Relaxed structures: Pnma Co2Si(101) on Fm-3m K2Te(110)

3 cells of Co2Si(101) on 2 of K2Te(110), with [10-1] along [001]; the film is strained by +4.8% and −4.0% in the plane and +0.3% along its normal. The learned potential PET-MAD placed the film on the substrate, for up to three pairs of terminations. DFT then relaxed up to 6 Å on each side of the interface, with the rest of the substrate held and the rest of the film rigid, and the same atoms of each slab alone.

The interface (72 Co, 28 K, 36 Si and 14 Te atoms), relaxed in r2SCAN+rVV10:
150
Lattice="0 8.1311 0 -11.4991 0 0 0 0 43.2" pbc="T T F"
K -8.63 1.867 6.63
K -2.88 1.867 6.63
K -8.629 6.262 6.626
K -2.879 6.262 6.626
Te -5.755 8.13 6.695
Te -0.005 8.13 6.695
Te -8.63 4.066 9.366
Te -2.881 4.066 9.366
K -5.752 2.044 9.462
K -0.003 2.044 9.462
K -5.753 6.087 9.464
K -0.003 6.087 9.464
Te -5.75 0 12.289
Te 0 0 12.289
K -8.624 2.033 12.289
K -2.875 2.033 12.289
K -8.624 6.098 12.289
K -2.875 6.098 12.289
K -5.75 2.033 15.164
K 0 2.033 15.164
Te -8.624 4.066 15.164
Te -2.875 4.066 15.164
K -5.75 6.098 15.164
K 0 6.098 15.164
Te -5.75 0 18.039
Te 0 0 18.039
K -8.624 2.033 18.039
K -2.875 2.033 18.039
K -8.624 6.098 18.039
K -2.875 6.098 18.039
K -11.495 2.037 20.846
Te -8.61 4.061 20.824
Te -2.884 4.058 20.826
K -5.746 6.075 20.797
K -5.75 2.081 20.999
K -11.496 6.041 21.042
K -9.006 2.014 23.683
K -2.5 1.997 23.681
K -8.164 5.896 23.766
K -3.323 5.886 23.77
Te -11.489 7.777 24.055
Te -5.76 0.719 24.253
Co -5.732 7.236 26.114
Co -9.716 7.332 26.052
Co -1.755 7.337 26.051
Si -11.484 3.529 26.248
Si -7.622 3.618 26.312
Si -3.844 3.617 26.313
Co -7.609 0.599 26.412
Co -3.857 0.596 26.419
Co -11.482 0.8 26.386
Co -5.732 2.336 26.378
Co -9.53 2.423 26.568
Co -1.937 2.42 26.566
Co -9.574 4.855 26.666
Co -5.733 4.871 26.654
Co -1.893 4.854 26.666
Si -11.485 6.33 26.932
Si -7.728 6.441 26.895
Si -3.738 6.438 26.895
Si -9.557 0.59 27.805
Si -1.908 0.591 27.808
Si -5.735 0.609 27.868
Co -11.483 2.243 28.221
Co -7.613 2.221 28.181
Co -3.854 2.22 28.182
Co -7.643 4.777 28.45
Co -9.579 6.468 28.413
Co -5.734 6.461 28.417
Co -1.888 6.469 28.413
Co -11.483 4.742 28.481
Co -3.824 4.777 28.451
Si -9.552 3.519 28.604
Si -5.734 3.515 28.554
Si -1.915 3.519 28.602
Co -7.657 8.042 28.938
Co -3.811 8.041 28.939
Co -11.482 8.057 28.92
Co -9.564 1.614 29.842
Co -1.902 1.615 29.844
Co -5.734 1.639 29.874
Si -11.483 6.189 30.224
Si -7.644 6.18 30.229
Si -3.822 6.18 30.229
Co -11.482 3.207 30.4
Co -7.66 3.213 30.377
Co -3.807 3.213 30.378
Co -9.565 4.937 30.375
Co -5.733 4.914 30.355
Co -1.902 4.936 30.374
Co -9.563 7.434 30.635
Co -5.734 7.435 30.636
Co -1.904 7.434 30.635
Si -11.482 0.966 30.951
Si -7.654 0.973 30.961
Si -3.812 0.973 30.961
Si -9.566 3.167 31.78
Si -5.734 3.167 31.78
Si -1.9 3.167 31.78
Co -11.482 4.871 32.126
Co -7.649 4.871 32.126
Co -3.816 4.871 32.126
Co -9.566 0.954 32.368
Co -5.733 0.954 32.368
Co -1.9 0.954 32.368
Co -11.483 7.383 32.447
Co -7.65 7.383 32.447
Co -3.817 7.383 32.447
Si -9.566 6.131 32.538
Si -5.733 6.131 32.538
Si -1.9 6.131 32.538
Co -11.483 2.527 32.868
Co -7.649 2.527 32.868
Co -3.816 2.527 32.868
Co -9.566 4.261 33.776
Co -5.733 4.261 33.776
Co -1.9 4.261 33.776
Si -11.482 0.678 34.222
Si -7.649 0.678 34.222
Si -3.816 0.678 34.222
Co -9.567 7.532 34.323
Co -5.734 7.532 34.323
Co -1.901 7.532 34.323
Co -11.483 5.825 34.373
Co -7.65 5.825 34.373
Co -3.817 5.825 34.373
Co -9.566 1.95 34.554
Co -5.732 1.95 34.554
Co -1.9 1.95 34.554
Si -11.482 3.552 34.832
Si -7.649 3.552 34.832
Si -3.816 3.552 34.832
Si -9.565 6.02 36.022
Si -5.732 6.02 36.022
Si -1.899 6.02 36.022
Co -11.482 7.468 36.113
Co -7.649 7.468 36.113
Co -3.816 7.468 36.113
Co -9.566 3.645 36.227
Co -5.732 3.645 36.227
Co -1.9 3.645 36.227
Co -11.481 1.869 36.294
Co -7.648 1.869 36.294
Co -3.815 1.869 36.294
Si -9.565 0.645 36.471
Si -5.732 0.645 36.471
Si -1.899 0.645 36.471
Co -11.483 4.898 36.595
Co -7.649 4.898 36.595
Co -3.817 4.898 36.595

The strained slab of Pnma Co2Si(101) alone (72 Co and 36 Si atoms), relaxed in r2SCAN+rVV10:
108
Lattice="0 8.1311 0 -11.4991 0 0 0 0 24" pbc="T T F"
Si -11.482 3.544 6.832
Si -7.649 3.544 6.831
Si -3.816 3.544 6.831
Co -9.566 7.439 6.768
Co -5.733 7.439 6.768
Co -1.9 7.439 6.768
Co -11.482 0.518 7.149
Co -7.649 0.517 7.149
Co -3.816 0.517 7.149
Co -9.566 2.312 7.108
Co -5.733 2.313 7.108
Co -1.9 2.312 7.108
Co -9.566 4.831 7.252
Co -5.733 4.832 7.252
Co -1.9 4.832 7.252
Si -11.482 6.257 7.3
Si -7.649 6.256 7.299
Si -3.816 6.256 7.299
Si -9.566 0.612 8.555
Si -5.733 0.613 8.555
Si -1.9 0.612 8.555
Co -11.482 2.216 8.808
Co -7.649 2.217 8.808
Co -3.816 2.217 8.808
Co -9.565 6.453 9.009
Co -5.732 6.453 9.009
Co -1.9 6.453 9.009
Si -9.566 3.516 9.149
Si -5.733 3.516 9.149
Si -1.9 3.516 9.149
Co -11.482 4.782 9.052
Co -7.649 4.782 9.052
Co -3.816 4.781 9.052
Co -11.482 8.039 9.598
Co -7.649 8.039 9.598
Co -3.816 8.039 9.598
Co -9.566 1.667 10.507
Co -5.732 1.667 10.507
Co -1.9 1.667 10.507
Si -11.482 6.167 10.832
Si -7.649 6.167 10.832
Si -3.816 6.167 10.832
Co -11.482 3.233 10.992
Co -7.649 3.233 10.992
Co -3.816 3.233 10.992
Co -9.566 4.924 10.957
Co -5.732 4.924 10.957
Co -1.899 4.924 10.957
Co -9.566 7.44 11.253
Co -5.733 7.44 11.253
Co -1.9 7.44 11.253
Si -11.482 0.991 11.586
Si -7.649 0.992 11.586
Si -3.816 0.992 11.586
Si -9.566 3.181 12.397
Si -5.733 3.181 12.397
Si -1.9 3.181 12.397
Co -11.482 4.885 12.742
Co -7.649 4.885 12.742
Co -3.816 4.885 12.742
Co -9.565 0.967 12.985
Co -5.732 0.967 12.985
Co -1.899 0.967 12.985
Co -11.483 7.397 13.063
Co -7.65 7.397 13.063
Co -3.817 7.397 13.063
Si -9.566 6.145 13.155
Si -5.733 6.145 13.155
Si -1.9 6.145 13.155
Co -11.482 2.541 13.485
Co -7.649 2.541 13.485
Co -3.816 2.541 13.485
Co -9.566 4.275 14.393
Co -5.732 4.275 14.393
Co -1.9 4.275 14.393
Si -11.482 0.692 14.839
Si -7.649 0.692 14.839
Si -3.816 0.692 14.839
Co -9.566 7.545 14.94
Co -5.733 7.545 14.94
Co -1.9 7.545 14.94
Co -11.482 5.839 14.99
Co -7.649 5.839 14.99
Co -3.816 5.839 14.99
Co -9.565 1.964 15.171
Co -5.732 1.964 15.171
Co -1.899 1.964 15.171
Si -11.482 3.566 15.449
Si -7.649 3.566 15.449
Si -3.816 3.566 15.449
Si -9.565 6.034 16.638
Si -5.731 6.034 16.638
Si -1.899 6.034 16.638
Co -11.482 7.481 16.729
Co -7.649 7.481 16.729
Co -3.816 7.481 16.729
Co -9.565 3.659 16.843
Co -5.732 3.659 16.843
Co -1.899 3.659 16.843
Co -11.481 1.883 16.911
Co -7.648 1.883 16.911
Co -3.815 1.883 16.911
Si -9.564 0.659 17.088
Si -5.731 0.659 17.088
Si -1.898 0.659 17.088
Co -11.482 4.912 17.211
Co -7.649 4.912 17.211
Co -3.816 4.912 17.211

The interface (72 Co, 28 K, 36 Si and 14 Te atoms), relaxed in r2SCAN+rVV10:
150
Lattice="0 8.1311 0 -11.4991 0 0 0 0 43.2" pbc="T T F"
K -8.63 1.867 6.555
K -2.88 1.867 6.555
K -8.629 6.262 6.551
K -2.879 6.262 6.551
Te -5.755 8.13 6.621
Te -0.005 8.13 6.621
Te -8.63 4.066 9.292
Te -2.881 4.066 9.292
K -5.752 2.044 9.387
K -0.003 2.044 9.387
K -5.753 6.087 9.39
K -0.003 6.087 9.39
Te -5.75 0 12.215
Te 0 0 12.215
K -8.624 2.033 12.215
K -2.875 2.033 12.215
K -8.624 6.098 12.215
K -2.875 6.098 12.215
K -5.75 2.033 15.09
K 0 2.033 15.09
Te -8.624 4.066 15.09
Te -2.875 4.066 15.09
K -5.75 6.098 15.09
K 0 6.098 15.09
Te -5.75 0 17.965
Te 0 0 17.965
K -8.624 2.033 17.965
K -2.875 2.033 17.965
K -8.624 6.098 17.965
K -2.875 6.098 17.965
K -5.733 2.127 20.66
Te -8.591 4.064 20.731
Te -2.873 4.062 20.736
K -11.483 6.025 20.701
K -5.732 6.09 21.04
K -11.479 2.078 21.08
K -8.959 6.116 23.501
K -2.482 6.112 23.501
K -8.058 2.045 23.624
K -3.353 2.041 23.628
Te -11.454 0.577 24.249
Te -5.707 7.856 24.272
Si -9.624 3.415 25.922
Si -5.697 3.39 25.875
Si -1.77 3.415 25.92
Co -7.632 4.814 26.242
Co -3.76 4.815 26.244
Co -11.446 4.895 26.196
Co -9.745 1.127 26.323
Co -1.649 1.127 26.322
Co -7.478 7.412 26.283
Co -3.915 7.414 26.285
Co -5.697 1.159 26.358
Co -11.445 7.364 26.358
Si -5.696 6.048 26.517
Si -9.466 6.235 26.513
Si -1.926 6.236 26.51
Co -3.718 2.649 26.941
Co -7.676 2.65 26.942
Co -11.446 2.754 27.134
Co -5.696 4.317 27.927
Co -9.558 4.391 27.919
Co -1.833 4.392 27.917
Si -7.593 0.692 28.016
Si -3.798 0.693 28.018
Si -11.445 0.703 28.07
Co -11.444 5.991 28.313
Co -7.612 5.959 28.306
Co -3.78 5.959 28.307
Co -9.508 7.647 28.304
Co -5.696 7.608 28.296
Co -1.884 7.646 28.303
Co -9.495 2.006 28.574
Co -5.696 1.999 28.578
Co -1.896 2.006 28.574
Si -7.63 3.704 28.947
Si -3.761 3.704 28.945
Si -11.445 3.773 29.062
Si -9.527 5.908 29.738
Si -5.696 5.888 29.737
Si -1.863 5.908 29.738
Co -11.445 7.592 30.058
Co -7.607 7.585 30.051
Co -3.783 7.585 30.051
Co -11.445 1.941 30.348
Co -7.602 1.954 30.358
Co -3.789 1.955 30.358
Co -9.517 3.664 30.357
Co -5.695 3.66 30.35
Co -1.874 3.664 30.357
Si -9.52 0.71 30.49
Si -5.695 0.698 30.484
Si -1.871 0.71 30.49
Co -11.445 5.274 30.879
Co -7.612 5.262 30.86
Co -3.779 5.262 30.86
Co -9.528 6.937 31.752
Co -5.695 6.937 31.752
Co -1.862 6.937 31.752
Si -11.444 3.377 32.152
Si -7.611 3.377 32.152
Si -3.778 3.377 32.152
Co -11.446 0.415 32.31
Co -7.613 0.415 32.31
Co -3.78 0.415 32.31
Co -9.528 2.127 32.269
Co -5.695 2.127 32.269
Co -1.862 2.127 32.269
Co -9.529 4.639 32.539
Co -5.696 4.639 32.539
Co -1.863 4.639 32.539
Si -11.445 6.345 32.861
Si -7.612 6.345 32.861
Si -3.779 6.345 32.861
Si -9.528 0.379 33.691
Si -5.695 0.379 33.691
Si -1.862 0.379 33.691
Co -11.444 2.065 34.069
Co -7.611 2.065 34.069
Co -3.778 2.065 34.069
Co -11.445 4.613 34.284
Co -7.612 4.613 34.284
Co -3.779 4.613 34.284
Co -9.527 6.278 34.27
Co -5.694 6.278 34.27
Co -1.861 6.278 34.27
Si -9.527 3.312 34.402
Si -5.694 3.312 34.402
Si -1.861 3.312 34.402
Co -11.444 7.79 34.779
Co -7.611 7.79 34.779
Co -3.778 7.79 34.779
Co -9.529 1.454 35.71
Co -5.696 1.454 35.71
Co -1.863 1.454 35.71
Co -9.527 4.705 36.107
Co -5.694 4.705 36.107
Co -1.861 4.705 36.107
Co -11.446 3.144 36.175
Co -7.613 3.144 36.175
Co -3.78 3.144 36.175
Si -11.444 5.912 36.239
Si -7.611 5.912 36.239
Si -3.778 5.912 36.239
Co -9.53 7.275 36.387
Co -5.697 7.275 36.387
Co -1.864 7.275 36.387
Si -11.446 0.856 36.672
Si -7.613 0.856 36.672
Si -3.78 0.856 36.672

The strained slab of Pnma Co2Si(101) alone (72 Co and 36 Si atoms), relaxed in r2SCAN+rVV10:
108
Lattice="0 8.1311 0 -11.4991 0 0 0 0 24" pbc="T T F"
Si -9.524 3.238 6.631
Si -5.691 3.239 6.63
Si -1.858 3.237 6.631
Co -11.44 4.961 6.914
Co -7.607 4.961 6.913
Co -3.774 4.961 6.914
Si -9.524 6.308 7.024
Si -5.69 6.308 7.024
Si -1.858 6.308 7.024
Co -9.523 0.951 7.124
Co -5.691 0.952 7.124
Co -1.858 0.951 7.124
Co -11.44 7.529 7.179
Co -7.607 7.527 7.179
Co -3.774 7.528 7.179
Co -11.44 2.665 7.597
Co -7.607 2.666 7.597
Co -3.775 2.665 7.597
Co -9.524 4.429 8.543
Co -5.691 4.429 8.543
Co -1.858 4.429 8.543
Si -11.44 0.78 8.874
Si -7.607 0.78 8.873
Si -3.774 0.78 8.873
Co -11.44 5.959 9.028
Co -7.607 5.959 9.028
Co -3.774 5.959 9.028
Co -9.524 7.623 9.032
Co -5.691 7.623 9.032
Co -1.858 7.623 9.032
Co -9.524 2.049 9.238
Co -5.691 2.049 9.238
Co -1.858 2.049 9.238
Si -11.44 3.717 9.605
Si -7.607 3.717 9.605
Si -3.774 3.717 9.605
Si -9.524 5.885 10.437
Si -5.691 5.885 10.437
Si -1.858 5.885 10.437
Co -11.44 7.578 10.771
Co -7.607 7.578 10.771
Co -3.774 7.578 10.771
Co -11.44 1.969 11.038
Co -7.607 1.968 11.038
Co -3.774 1.968 11.038
Co -9.524 3.672 11.014
Co -5.691 3.672 11.015
Co -1.858 3.672 11.014
Si -9.524 0.722 11.169
Si -5.691 0.721 11.169
Si -1.858 0.722 11.169
Co -11.44 5.258 11.551
Co -7.607 5.258 11.551
Co -3.774 5.258 11.551
Co -9.524 6.949 12.436
Co -5.691 6.949 12.436
Co -1.858 6.949 12.436
Si -11.44 3.389 12.836
Si -7.607 3.389 12.836
Si -3.774 3.389 12.836
Co -11.441 0.427 12.995
Co -7.608 0.427 12.995
Co -3.775 0.427 12.995
Co -9.524 2.139 12.953
Co -5.691 2.139 12.953
Co -1.858 2.139 12.953
Co -9.524 4.651 13.224
Co -5.691 4.651 13.224
Co -1.858 4.651 13.224
Si -11.44 6.357 13.546
Si -7.607 6.357 13.546
Si -3.774 6.357 13.546
Si -9.523 0.391 14.376
Si -5.69 0.391 14.376
Si -1.857 0.391 14.376
Co -11.439 2.076 14.753
Co -7.606 2.076 14.753
Co -3.773 2.076 14.753
Co -11.441 4.625 14.968
Co -7.607 4.625 14.968
Co -3.774 4.625 14.968
Co -9.522 6.29 14.954
Co -5.689 6.29 14.954
Co -1.856 6.29 14.954
Si -9.523 3.323 15.086
Si -5.69 3.323 15.086
Si -1.857 3.323 15.086
Co -11.44 7.801 15.464
Co -7.606 7.801 15.464
Co -3.773 7.801 15.464
Co -9.525 1.466 16.394
Co -5.692 1.466 16.394
Co -1.859 1.466 16.394
Co -9.523 4.716 16.792
Co -5.69 4.716 16.792
Co -1.857 4.716 16.792
Co -11.441 3.156 16.859
Co -7.608 3.156 16.859
Co -3.775 3.156 16.859
Si -11.44 5.924 16.923
Si -7.607 5.924 16.923
Si -3.773 5.924 16.923
Co -9.525 7.287 17.072
Co -5.692 7.287 17.072
Co -1.859 7.287 17.072
Si -11.441 0.867 17.356
Si -7.608 0.867 17.356
Si -3.775 0.867 17.356

The interface (72 Co, 28 K, 36 Si and 14 Te atoms), relaxed in r2SCAN+rVV10:
150
Lattice="0 8.1311 0 -11.4991 0 0 0 0 44.8" pbc="T T F"
K -8.63 1.867 7.113
K -2.88 1.867 7.113
K -8.629 6.262 7.109
K -2.879 6.262 7.109
Te -5.755 8.13 7.179
Te -0.005 8.13 7.179
Te -8.63 4.066 9.85
Te -2.881 4.066 9.85
K -5.752 2.044 9.945
K -0.003 2.044 9.945
K -5.753 6.087 9.947
K -0.003 6.087 9.947
Te -5.75 0 12.773
Te 0 0 12.773
K -8.624 2.033 12.773
K -2.875 2.033 12.773
K -8.624 6.098 12.773
K -2.875 6.098 12.773
K -5.75 2.033 15.648
K 0 2.033 15.648
Te -8.624 4.066 15.648
Te -2.875 4.066 15.648
K -5.75 6.098 15.648
K 0 6.098 15.648
Te -5.75 0 18.522
Te 0 0 18.522
K -8.624 2.033 18.522
K -2.875 2.033 18.522
K -8.624 6.098 18.522
K -2.875 6.098 18.522
K -0.016 2.173 21.242
Te -8.614 4.06 21.273
Te -2.865 4.086 21.35
K -5.729 2.104 21.405
K -5.748 6.122 21.355
K -11.456 6.077 21.604
K -8.826 1.581 23.674
K -2.752 1.551 23.848
Te -5.892 0.05 24.283
K -7.954 5.473 24.41
K -3.249 5.749 24.504
Te -11.248 7.659 24.782
Co -11.111 1.344 26.591
Co -7.253 1.272 26.559
Si -9.18 2.579 26.595
Si -5.358 2.61 26.553
Si -1.527 2.593 26.599
Co -9.394 7.554 26.689
Co -5.369 7.583 26.684
Co -1.406 7.572 26.713
Co -3.448 1.329 26.785
Co -11.104 3.794 27.004
Co -7.271 3.783 26.983
Co -3.443 3.809 26.98
Si -5.362 5.38 27.204
Si -9.215 5.397 27.294
Si -1.536 5.386 27.26
Si -3.422 7.588 27.96
Si -7.327 7.652 27.958
Si -11.122 7.718 28.124
Co -9.173 1.143 28.394
Co -1.507 1.147 28.425
Co -5.384 1.155 28.405
Co -9.188 3.682 28.747
Co -5.366 3.703 28.739
Co -11.123 5.442 28.68
Co -7.272 5.429 28.663
Co -3.456 5.407 28.689
Si -11.103 2.421 28.811
Si -7.271 2.414 28.796
Si -3.451 2.431 28.829
Co -1.525 3.69 28.752
Co -9.182 6.979 29.201
Co -5.369 6.977 29.155
Co -1.552 6.972 29.208
Co -7.279 0.527 30.063
Co -3.444 0.522 30.05
Co -11.105 0.569 30.13
Si -9.192 5.114 30.476
Si -5.363 5.125 30.476
Si -1.528 5.114 30.485
Co -9.179 2.126 30.623
Co -5.358 2.119 30.62
Co -1.545 2.127 30.628
Co -11.109 3.846 30.595
Co -7.272 3.844 30.594
Co -3.45 3.848 30.613
Co -11.11 6.373 30.895
Co -7.274 6.368 30.889
Co -3.451 6.37 30.896
Si -9.184 8.044 31.223
Si -5.359 8.034 31.194
Si -1.539 8.046 31.219
Si -11.111 2.093 32.021
Si -7.278 2.093 32.021
Si -3.445 2.093 32.021
Co -9.194 3.782 32.352
Co -5.361 3.782 32.352
Co -1.528 3.782 32.352
Co -11.11 8.021 32.618
Co -7.277 8.021 32.618
Co -3.444 8.021 32.618
Co -9.194 6.304 32.662
Co -5.361 6.304 32.662
Co -1.528 6.304 32.662
Si -11.11 5.04 32.787
Si -7.277 5.04 32.787
Si -3.444 5.04 32.787
Co -9.193 1.473 33.16
Co -5.36 1.473 33.16
Co -1.527 1.473 33.16
Co -11.111 3.126 34.017
Co -7.279 3.126 34.017
Co -3.445 3.126 34.017
Si -9.195 7.722 34.46
Si -5.362 7.722 34.46
Si -1.529 7.722 34.46
Co -9.196 4.768 34.559
Co -5.363 4.768 34.559
Co -1.53 4.768 34.559
Co -11.113 6.481 34.553
Co -7.28 6.481 34.553
Co -3.447 6.481 34.553
Co -11.112 0.841 34.846
Co -7.279 0.841 34.846
Co -3.446 0.841 34.846
Si -9.195 2.527 35.175
Si -5.362 2.527 35.175
Si -1.529 2.527 35.175
Si -11.111 4.617 35.838
Si -7.278 4.617 35.838
Si -3.445 4.617 35.838
Co -9.196 6.357 36.37
Co -5.363 6.357 36.37
Co -1.53 6.357 36.37
Co -9.195 0.765 36.531
Co -5.362 0.765 36.531
Co -1.529 0.765 36.531
Co -11.111 2.464 36.565
Co -7.278 2.464 36.565
Co -3.445 2.464 36.565
Si -11.111 7.687 36.803
Si -7.278 7.687 36.803
Si -3.445 7.687 36.803
Co -9.194 4.003 36.955
Co -5.361 4.003 36.955
Co -1.528 4.003 36.955
Co -11.111 5.621 37.712
Co -7.278 5.621 37.712
Co -3.445 5.621 37.712

The strained slab of Pnma Co2Si(101) alone (72 Co and 36 Si atoms), relaxed in r2SCAN+rVV10:
108
Lattice="0 8.1311 0 -11.4991 0 0 0 0 25.6" pbc="T T F"
Si -9.193 2.499 7.18
Si -5.36 2.499 7.179
Si -1.527 2.499 7.18
Co -11.11 1.277 7.408
Co -7.277 1.277 7.408
Co -3.444 1.277 7.408
Co -9.194 7.687 7.403
Co -5.361 7.688 7.403
Co -1.527 7.688 7.403
Co -11.11 3.802 7.584
Co -7.277 3.802 7.584
Co -3.444 3.803 7.584
Si -9.194 5.441 7.879
Si -5.36 5.442 7.879
Si -1.528 5.442 7.879
Si -11.11 7.595 8.706
Si -7.277 7.595 8.706
Si -3.444 7.594 8.705
Co -9.193 1.16 9.104
Co -5.36 1.16 9.104
Co -1.527 1.16 9.104
Co -11.11 5.401 9.325
Co -7.277 5.401 9.325
Co -3.444 5.401 9.325
Si -11.11 2.441 9.443
Si -7.277 2.441 9.443
Si -3.444 2.441 9.444
Co -9.194 3.702 9.354
Co -5.361 3.702 9.354
Co -1.527 3.702 9.354
Co -9.194 6.966 9.852
Co -5.36 6.966 9.852
Co -1.527 6.966 9.852
Co -11.11 0.549 10.74
Co -7.277 0.55 10.74
Co -3.444 0.549 10.739
Si -9.194 5.103 11.121
Si -5.361 5.103 11.12
Si -1.527 5.103 11.12
Co -11.11 3.84 11.247
Co -7.277 3.84 11.247
Co -3.444 3.841 11.248
Co -9.194 2.139 11.279
Co -5.36 2.139 11.279
Co -1.528 2.139 11.279
Co -11.11 6.365 11.543
Co -7.277 6.365 11.543
Co -3.444 6.365 11.543
Si -9.194 8.049 11.866
Si -5.361 8.049 11.866
Si -1.528 8.049 11.866
Si -11.11 2.097 12.674
Si -7.277 2.097 12.674
Si -3.444 2.097 12.674
Co -9.194 3.785 13.005
Co -5.36 3.785 13.005
Co -1.527 3.785 13.005
Co -9.194 6.308 13.314
Co -5.36 6.308 13.314
Co -1.527 6.308 13.314
Co -11.11 8.025 13.271
Co -7.277 8.025 13.271
Co -3.444 8.025 13.271
Si -11.11 5.044 13.44
Si -7.277 5.044 13.44
Si -3.444 5.044 13.44
Co -9.193 1.476 13.813
Co -5.36 1.476 13.813
Co -1.527 1.476 13.813
Co -11.111 3.13 14.669
Co -7.278 3.13 14.669
Co -3.445 3.13 14.669
Si -9.195 7.726 15.113
Si -5.362 7.726 15.113
Si -1.529 7.726 15.113
Co -9.196 4.772 15.211
Co -5.362 4.772 15.211
Co -1.53 4.772 15.211
Co -11.112 6.485 15.206
Co -7.279 6.485 15.206
Co -3.446 6.485 15.206
Co -11.111 0.845 15.499
Co -7.278 0.845 15.499
Co -3.445 0.845 15.499
Si -9.194 2.531 15.828
Si -5.361 2.531 15.828
Si -1.528 2.531 15.828
Si -11.11 4.62 16.49
Si -7.277 4.62 16.49
Si -3.444 4.62 16.49
Co -9.195 6.361 17.023
Co -5.362 6.361 17.023
Co -1.529 6.361 17.023
Co -9.194 0.769 17.183
Co -5.361 0.769 17.183
Co -1.528 0.769 17.183
Co -11.111 2.468 17.217
Co -7.278 2.468 17.217
Co -3.445 2.468 17.217
Si -11.111 7.691 17.456
Si -7.278 7.691 17.456
Si -3.445 7.691 17.456
Co -9.194 4.007 17.608
Co -5.361 4.007 17.608
Co -1.527 4.007 17.608
Co -11.11 5.625 18.364
Co -7.277 5.625 18.364
Co -3.444 5.625 18.364
